Relaxed structures: P63/mmc Mg(0001) on P63/mmc Hf2S(10-10)

19 cells of Mg(0001) on 4 of Hf2S(10-10), with [8-1-70] along [1-210]; the film is strained by −1.3% and −1.7% in the plane and +0.8% along its normal. The learned potential PET-MAD placed the film on the substrate, for up to three pairs of terminations. DFT then relaxed up to 6 Å on each side of the interface, with the rest of the substrate held and the rest of the film rigid, and the same atoms of each slab alone.

The interface (Hf64Mg95S32), relaxed in r2SCAN+rVV10:
191
Lattice="-13.463 0 0 -6.7315 -11.71 0 0 0 38.4" pbc="T T F"
S -13.462 -2.928 7.361
S -10.096 -2.928 7.361
S -6.731 -2.928 7.361
S -3.365 -2.928 7.361
Hf -15.144 -4.615 8.413
Hf -11.779 -4.615 8.413
Hf -8.413 -4.615 8.413
Hf -5.047 -4.615 8.413
Hf -11.785 -1.236 8.409
Hf -8.419 -1.236 8.409
Hf -5.053 -1.236 8.409
Hf -1.687 -1.236 8.409
Hf -16.831 -10.644 9.391
Hf -13.465 -10.644 9.391
Hf -10.099 -10.644 9.391
Hf -6.734 -10.644 9.391
Hf -16.827 -6.926 9.392
Hf -13.461 -6.926 9.392
Hf -10.095 -6.926 9.392
Hf -6.73 -6.926 9.392
S -15.145 -8.783 10.167
S -11.779 -8.783 10.167
S -8.414 -8.783 10.167
S -5.048 -8.783 10.167
S -11.782 -2.926 10.344
S -8.416 -2.926 10.344
S -5.051 -2.926 10.344
S -1.685 -2.926 10.344
Hf -13.466 -4.681 11.29
Hf -10.101 -4.681 11.29
Hf -6.735 -4.681 11.29
Hf -3.369 -4.681 11.29
Hf -13.464 -1.171 11.293
Hf -10.098 -1.171 11.293
Hf -6.733 -1.171 11.293
Hf -3.367 -1.171 11.293
Hf -18.511 -10.511 12.222
Hf -15.146 -10.511 12.222
Hf -11.78 -10.511 12.222
Hf -8.414 -10.511 12.222
Hf -15.146 -7.05 12.225
Hf -11.781 -7.05 12.225
Hf -8.415 -7.05 12.225
Hf -5.049 -7.05 12.225
S -16.829 -8.783 13.21
S -13.463 -8.783 13.21
S -10.097 -8.783 13.21
S -6.731 -8.783 13.21
S -13.463 -2.928 13.21
S -10.097 -2.928 13.21
S -6.732 -2.928 13.21
S -3.366 -2.928 13.21
Hf -5.05 -4.669 14.137
Hf -5.049 -1.189 14.143
Hf -15.138 -4.664 14.199
Hf -11.79 -4.659 14.217
Hf -8.413 -4.666 14.153
Hf -11.789 -1.195 14.21
Hf -8.417 -1.186 14.164
Hf -1.672 -1.192 14.198
Hf -13.463 -10.554 15.12
Hf -16.825 -10.548 15.127
Hf -10.107 -10.541 15.093
Hf -16.842 -7.032 15.115
Hf -13.473 -6.993 15.145
Hf -10.08 -7.014 15.105
Hf -6.716 -7.021 15.12
Hf -6.726 -10.572 15.152
S -15.145 -8.805 16.092
S -11.775 -8.771 16.056
S -8.412 -8.789 16.063
S -5.049 -8.77 16.117
S -8.396 -2.909 16.115
S -5.069 -2.945 16.085
S -15.126 -2.926 16.168
S -11.8 -2.931 16.188
Hf -3.384 -4.664 17.003
Hf -3.402 -1.188 16.993
Hf -10.037 -4.664 17.059
Hf -6.753 -4.681 17.055
Hf -10.104 -1.205 17.078
Hf -6.689 -1.211 17.093
Hf -13.465 -4.587 17.335
Hf -13.484 -1.25 17.34
Hf -11.755 -6.971 17.944
Hf -18.52 -10.576 17.983
Hf -15.081 -10.627 18.049
Hf -8.471 -10.562 17.957
Hf -11.747 -10.524 17.973
Hf -8.41 -7.053 17.982
Hf -15.147 -6.996 17.961
Hf -5.042 -6.968 18.084
S -13.451 -8.725 18.822
S -6.723 -8.854 18.92
S -16.798 -8.823 18.962
S -10.107 -8.744 18.953
Mg -5.218 -3.347 19.353
Mg -8.379 -2.158 19.532
Mg -10.984 -4.161 19.849
Mg -15.987 -4.762 19.896
Mg -2.813 -1.396 19.885
Mg -7.835 -5.045 20.095
Mg -11.163 -0.987 20.079
Mg -5.905 -0.51 20.243
Mg -13.671 -2.864 20.309
Mg -13.329 -6.003 20.446
Mg -7.065 -11.47 20.488
Mg -10.029 -10.375 20.831
Mg -10.298 -6.925 20.765
Mg -18.289 -9.455 20.908
Mg -15.494 -11.094 21.032
Mg -7.521 -7.93 21.001
Mg -15.848 -7.633 20.968
Mg -5.05 -6.032 20.995
Mg -12.909 -9.3 21.052
Mg -3.887 -3.277 22.442
Mg -9.211 -3.863 22.716
Mg -6.763 -2.05 22.757
Mg -12.008 -2.615 22.947
Mg -14.481 -4.463 23.022
Mg -1.379 -1.388 23.016
Mg -18.977 -11.278 23.202
Mg -8.287 -10.008 23.243
Mg -11.641 -5.651 23.184
Mg -4.218 -0.261 23.203
Mg -11.122 -8.784 23.331
Mg -14.005 -7.554 23.321
Mg -6.375 -4.999 23.335
Mg -13.717 -10.748 23.42
Mg -16.489 -9.409 23.363
Mg -5.827 -8.076 23.375
Mg -8.765 -6.843 23.387
Mg -16.879 -6.228 23.415
Mg -9.53 -0.888 23.354
Mg -7.325 -11.457 25.847
Mg -15.474 -10.841 25.847
Mg -10.159 -10.224 25.847
Mg -18.308 -9.608 25.847
Mg -12.994 -8.992 25.847
Mg -7.679 -8.375 25.847
Mg -15.828 -7.759 25.847
Mg -10.514 -7.143 25.847
Mg -5.199 -6.526 25.847
Mg -13.348 -5.91 25.847
Mg -8.034 -5.294 25.847
Mg -2.719 -4.677 25.847
Mg -10.868 -4.061 25.847
Mg -5.554 -3.445 25.847
Mg -13.702 -2.828 25.847
Mg -8.388 -2.212 25.847
Mg -3.074 -1.596 25.847
Mg -11.222 -0.98 25.847
Mg -5.908 -0.363 25.847
Mg -19.011 -11.251 28.46
Mg -13.697 -10.635 28.46
Mg -8.382 -10.018 28.46
Mg -16.531 -9.402 28.46
Mg -11.217 -8.786 28.46
Mg -5.902 -8.169 28.46
Mg -14.051 -7.553 28.46
Mg -8.737 -6.937 28.46
Mg -16.885 -6.321 28.46
Mg -11.571 -5.704 28.46
Mg -6.257 -5.088 28.46
Mg -14.405 -4.472 28.46
Mg -9.091 -3.855 28.46
Mg -3.777 -3.239 28.46
Mg -11.925 -2.623 28.46
Mg -6.611 -2.006 28.46
Mg -1.297 -1.39 28.46
Mg -9.445 -0.774 28.46
Mg -4.131 -0.157 28.46
Mg -7.324 -11.458 31.095
Mg -15.473 -10.842 31.095
Mg -10.158 -10.226 31.095
Mg -18.307 -9.609 31.095
Mg -12.992 -8.993 31.095
Mg -7.678 -8.377 31.095
Mg -15.827 -7.76 31.095
Mg -10.512 -7.144 31.095
Mg -5.198 -6.528 31.095
Mg -13.347 -5.911 31.095
Mg -8.032 -5.295 31.095
Mg -2.718 -4.679 31.095
Mg -10.867 -4.062 31.095
Mg -5.552 -3.446 31.095
Mg -13.701 -2.83 31.095
Mg -8.387 -2.213 31.095
Mg -3.072 -1.597 31.095
Mg -11.221 -0.981 31.095
Mg -5.907 -0.364 31.095

The strained slab of P63/mmc Mg(0001) alone (Mg95), relaxed in r2SCAN+rVV10:
95
Lattice="-13.463 0 0 -6.7315 -11.71 0 0 0 24" pbc="T T F"
Mg -7.33 -11.472 6.751
Mg -15.479 -10.858 6.762
Mg -10.164 -10.24 6.754
Mg -18.311 -9.624 6.758
Mg -12.998 -9.009 6.761
Mg -7.683 -8.392 6.76
Mg -15.833 -7.778 6.756
Mg -10.517 -7.158 6.757
Mg -5.203 -6.543 6.759
Mg -13.352 -5.928 6.761
Mg -8.036 -5.309 6.759
Mg -2.723 -4.694 6.757
Mg -10.871 -4.078 6.759
Mg -5.557 -3.461 6.767
Mg -13.705 -2.843 6.758
Mg -8.391 -2.228 6.758
Mg -3.077 -1.613 6.759
Mg -11.226 -0.999 6.759
Mg -5.912 -0.379 6.754
Mg -19.017 -11.264 9.392
Mg -13.699 -10.65 9.394
Mg -8.381 -10.029 9.394
Mg -16.532 -9.416 9.393
Mg -11.218 -8.797 9.393
Mg -5.901 -8.182 9.394
Mg -14.051 -7.564 9.395
Mg -8.736 -6.949 9.394
Mg -16.885 -6.332 9.392
Mg -11.572 -5.716 9.393
Mg -6.256 -5.101 9.395
Mg -14.405 -4.483 9.393
Mg -9.093 -3.869 9.394
Mg -3.776 -3.251 9.395
Mg -11.928 -2.635 9.395
Mg -6.613 -2.02 9.392
Mg -1.299 -1.4 9.391
Mg -9.45 -0.786 9.395
Mg -4.133 -0.168 9.393
Mg -7.331 -11.475 12.001
Mg -15.48 -10.858 12.001
Mg -10.165 -10.242 12.001
Mg -18.314 -9.626 12.001
Mg -13 -9.009 12.001
Mg -7.685 -8.393 12.001
Mg -15.834 -7.777 12.001
Mg -10.52 -7.16 12.001
Mg -5.205 -6.544 12.001
Mg -13.354 -5.928 12.001
Mg -8.04 -5.311 12.001
Mg -2.725 -4.695 12.001
Mg -10.874 -4.079 12.001
Mg -5.559 -3.462 12.001
Mg -13.708 -2.846 12.001
Mg -8.394 -2.23 12.001
Mg -3.079 -1.613 12.001
Mg -11.228 -0.997 12.001
Mg -5.914 -0.381 12.001
Mg -19.017 -11.269 14.614
Mg -13.703 -10.652 14.614
Mg -8.388 -10.036 14.614
Mg -16.537 -9.42 14.614
Mg -11.223 -8.803 14.614
Mg -5.908 -8.187 14.614
Mg -14.057 -7.571 14.614
Mg -8.742 -6.954 14.614
Mg -16.891 -6.338 14.614
Mg -11.577 -5.722 14.614
Mg -6.263 -5.106 14.614
Mg -14.411 -4.489 14.614
Mg -9.097 -3.873 14.614
Mg -3.783 -3.257 14.614
Mg -11.931 -2.64 14.614
Mg -6.617 -2.024 14.614
Mg -1.303 -1.408 14.614
Mg -9.451 -0.791 14.614
Mg -4.137 -0.175 14.614
Mg -7.33 -11.476 17.249
Mg -15.478 -10.859 17.249
Mg -10.164 -10.243 17.249
Mg -18.313 -9.627 17.249
Mg -12.998 -9.01 17.249
Mg -7.684 -8.394 17.249
Mg -15.833 -7.778 17.249
Mg -10.518 -7.161 17.249
Mg -5.204 -6.545 17.249
Mg -13.352 -5.929 17.249
Mg -8.038 -5.312 17.249
Mg -2.724 -4.696 17.249
Mg -10.873 -4.08 17.249
Mg -5.558 -3.464 17.249
Mg -13.707 -2.847 17.249
Mg -8.392 -2.231 17.249
Mg -3.078 -1.615 17.249
Mg -11.227 -0.998 17.249
Mg -5.912 -0.382 17.249
